Relaxed structures: P4/mmm MnPt(101) on R-3 La4Ti3O12(01-12)

2 cells of MnPt(101) on 1 of La4Ti3O12(01-12), with [010] along [2-1-10]; the film is strained by +0.4% and −1.8% in the plane and +0.8% along its normal. The learned potential PET-MAD placed the film on the substrate, for up to three pairs of terminations. DFT then relaxed up to 6 Å on each side of the interface, with the rest of the substrate held and the rest of the film rigid, and the same atoms of each slab alone.

The interface (16 La, 24 Mn, 48 O, 24 Pt and 12 Ti atoms), relaxed in r2SCAN+rVV10:
124
Lattice="5.5496 0 0 0 9.2656 0 0 0 44.8" pbc="T T F"
O 2.965 5.258 7.24
La 5.33 4.856 7.412
O 1.361 0.367 7.652
O 5.297 7.107 7.801
La 2.85 7.782 7.841
O 4.075 0.509 8.084
O 1.335 3.07 8.153
Ti 0.105 1.399 8.298
O 4.249 3.152 8.681
Ti 2.637 4.25 8.846
O 1.121 5.405 9.311
O 4.034 5.636 9.67
Ti 0.01 7.055 9.673
O 1.633 7.983 9.832
La 2.821 1.066 10.128
O 0.388 1.333 10.107
O 4.3 8.24 10.359
O 2.458 3.683 10.757
La 5.522 3.7 10.876
La 2.779 6.513 11.538
O 0.309 6.502 11.641
O 4.02 1.983 12.03
O 2.409 8.928 12.321
La 0 9.224 12.25
O 1.173 2.216 12.591
Ti 2.775 3.155 12.78
O 4.324 4.556 12.822
O 1.546 4.748 13.343
Ti 0 5.942 13.46
O 4.004 7.135 13.577
O 1.226 7.327 14.098
Ti 2.775 8.729 14.14
O 4.377 0.402 14.329
O 3.141 2.956 14.599
La 0 2.66 14.669
O 1.539 0.622 14.924
O 5.229 5.482 15.335
La 2.775 5.373 15.377
O 3.095 8.063 16.095
La 0 8.172 16.052
O 1.236 3.658 16.505
O 5.183 1.324 16.831
La 2.775 1.62 16.76
O 3.948 3.878 17.101
Ti 0 4.816 17.289
O 1.549 6.218 17.332
O 4.321 6.41 17.852
Ti 2.775 7.604 17.97
O 1.229 8.797 18.087
Ti 0 1.125 18.65
O 4.001 8.989 18.607
O 1.602 2.064 18.838
O 0.37 4.612 19.097
La 2.782 4.354 19.158
O 4.311 2.284 19.422
O 2.426 7.044 19.788
La 5.543 7.045 19.916
La 2.79 0.594 20.547
O 0.303 0.506 20.622
O 4.062 5.322 21.009
La 0.036 3.245 21.269
O 2.496 2.994 21.423
O 1.208 5.392 21.636
O 4.129 8.004 21.733
Ti 2.778 6.424 21.756
O 1.374 7.916 22.198
Ti 0.062 0.029 22.505
O 4.055 1.193 22.723
O 1.385 1.192 23.052
Ti 2.929 2.822 23.193
O 4.483 3.775 23.344
O 3.117 6.375 23.549
La 0.034 5.901 23.692
La 2.846 8.713 23.964
O 1.786 3.75 24.273
O 5.244 8.359 24.27
Mn 2.082 3.627 26.154
Mn 5.016 8.274 26.285
Mn 4.857 3.549 26.388
Pt 0.735 1.294 26.623
Pt 3.493 1.256 26.568
Pt 0.736 5.909 26.626
Pt 3.497 5.949 26.587
Mn 2.124 8.168 26.789
Pt 0.722 4.038 28.71
Pt 3.479 4.032 28.675
Mn 2.112 1.754 28.761
Mn 4.887 1.764 28.771
Mn 2.127 6.376 28.821
Mn 4.869 6.384 28.767
Pt 0.698 8.694 28.837
Pt 3.53 8.713 28.84
Mn 2.109 0.041 31.027
Pt 0.718 2.359 31.02
Pt 3.492 2.362 31.01
Mn 2.106 4.66 30.986
Mn 4.877 4.662 30.964
Pt 0.716 6.975 31.035
Pt 3.496 6.976 31.041
Mn 4.884 0.047 31.059
Pt 0.718 0.637 33.258
Pt 3.493 0.637 33.258
Mn 2.105 2.953 33.258
Mn 4.88 2.953 33.258
Pt 0.718 5.27 33.258
Pt 3.493 5.27 33.258
Mn 2.105 7.586 33.258
Mn 4.88 7.586 33.258
Mn 2.105 1.216 35.509
Mn 4.88 1.216 35.509
Pt 0.718 3.533 35.509
Pt 3.493 3.533 35.509
Mn 2.105 5.849 35.509
Mn 4.88 5.849 35.509
Pt 0.718 8.166 35.509
Pt 3.493 8.166 35.509
Pt 0.718 1.796 37.76
Pt 3.493 1.796 37.76
Mn 2.105 4.113 37.76
Mn 4.88 4.113 37.76
Pt 0.718 6.429 37.76
Pt 3.493 6.429 37.76
Mn 2.105 8.745 37.76
Mn 4.88 8.745 37.76

The strained slab of P4/mmm MnPt(101) alone (24 Mn and 24 Pt atoms), relaxed in r2SCAN+rVV10:
48
Lattice="5.5496 0 0 0 9.2656 0 0 0 25.6" pbc="T T F"
Mn 2.187 3.75 7.133
Mn 4.962 3.75 7.133
Mn 2.187 8.383 7.134
Mn 4.962 8.383 7.133
Pt 0.799 1.454 7.264
Pt 3.574 1.454 7.264
Pt 0.799 6.087 7.264
Pt 3.574 6.087 7.264
Mn 2.187 1.949 9.43
Mn 4.962 1.949 9.43
Mn 2.187 6.582 9.43
Mn 4.962 6.582 9.43
Pt 0.799 4.249 9.451
Pt 3.574 4.249 9.451
Pt 0.799 8.882 9.451
Pt 3.574 8.882 9.451
Mn 2.187 0.236 11.683
Mn 4.962 0.236 11.683
Pt 0.799 2.549 11.693
Pt 3.574 2.549 11.693
Mn 2.187 4.868 11.683
Mn 4.962 4.868 11.683
Pt 0.799 7.181 11.693
Pt 3.574 7.181 11.693
Pt 0.799 0.836 13.926
Pt 3.574 0.836 13.926
Mn 2.187 3.152 13.926
Mn 4.962 3.152 13.926
Pt 0.799 5.469 13.926
Pt 3.574 5.469 13.926
Mn 2.187 7.785 13.926
Mn 4.962 7.785 13.926
Mn 2.187 1.416 16.177
Mn 4.962 1.416 16.177
Pt 0.799 3.732 16.177
Pt 3.574 3.732 16.177
Mn 2.187 6.049 16.177
Mn 4.962 6.049 16.177
Pt 0.799 8.365 16.177
Pt 3.574 8.365 16.177
Pt 0.799 1.996 18.428
Pt 3.574 1.996 18.428
Mn 2.187 4.312 18.428
Mn 4.962 4.312 18.428
Pt 0.799 6.628 18.428
Pt 3.574 6.628 18.428
Mn 2.187 8.945 18.428
Mn 4.962 8.945 18.428
